Relaxed surfaces of Ca3MgO (Pm-3m)

Miller indices refer to the conventional cell with roughly a = 5.0 Å. A slab's termination, or an adsorbate's site, needn't be the most stable one. Unless it was free, the lattice is the bulk crystal's, which may come from another functional.

A (100) slab with C added as an adsorbate (1 C, 6 Ca, 2 Mg and 2 O atoms), relaxed in RPBE with the first 5 atoms held:
11
Lattice="5.0504 0 0 0 5.0504 0 0 0 22.5956" pbc="T T F"
Ca 2.525 0 6.256
Ca 0 2.525 6.256
O 2.525 2.525 6.437
Mg 0 0 8.785
Ca 2.525 2.525 8.785
C 0 0 11.042
Ca 2.525 0 11.127
Ca 0 2.525 11.127
O 2.525 2.525 11.273
Mg 0 0 13.275
Ca 2.525 2.525 13.549

A (100) slab with C added as an adsorbate (1 C, 6 Ca, 2 Mg and 2 O atoms), relaxed in RPBE with the first 5 atoms held:
11
Lattice="5.0504 0 0 0 5.0504 0 0 0 22.5956" pbc="T T F"
Ca 2.525 0 6.256
Ca 0 2.525 6.256
O 2.525 2.525 6.437
Mg 0 0 8.785
Ca 2.525 2.525 8.785
O 2.59 2.525 11.217
Ca 5.02 2.525 11.279
Ca 2.504 0 11.434
C 2.133 0 13.816
Ca 2.416 2.525 13.932
Mg 5 0 13.968

A (100) slab (6 Ca, 2 Mg and 2 O atoms), relaxed in RPBE with the first 5 atoms held:
10
Lattice="5.0504 0 0 0 5.0504 0 0 0 22.5956" pbc="T T F"
Ca 2.525 0 6.256
Ca 0 2.525 6.256
O 2.525 2.525 6.437
Mg 0 0 8.785
Ca 2.525 2.525 8.785
Ca 2.525 0 11.322
Ca 0 2.525 11.322
O 2.525 2.525 11.455
Mg 0 0 13.8
Ca 2.525 2.525 13.814

A (100) slab with O added as an adsorbate (6 Ca, 2 Mg and 3 O atoms), relaxed in RPBE with the first 5 atoms held:
11
Lattice="5.0504 0 0 0 5.0504 0 0 0 22.5956" pbc="T T F"
Mg 0 0 6.333
Ca 2.525 2.525 6.304
Ca 2.525 0 8.785
Ca 0 2.525 8.785
O 2.525 2.525 8.785
Ca 2.525 2.525 11.238
Mg 0 0.001 11.437
O 0 0.001 13.601
O 2.525 2.526 13.584
Ca 2.525 0.002 13.717
Ca 0 2.527 13.717

A (100) slab with O added as an adsorbate (6 Ca, 2 Mg and 3 O atoms), relaxed in RPBE with the first 5 atoms held:
11
Lattice="5.0504 0 0 0 5.0504 0 0 0 22.5956" pbc="T T F"
Ca 2.525 0 6.256
Ca 0 2.525 6.256
O 2.525 2.525 6.437
Mg 0 0 8.785
Ca 2.525 2.525 8.785
Ca 0.004 2.514 11.229
O 2.524 2.548 11.375
Ca 2.505 5.029 11.447
O 2.931 0.207 13.641
Ca 2.532 2.427 13.787
Mg 4.876 4.961 13.769
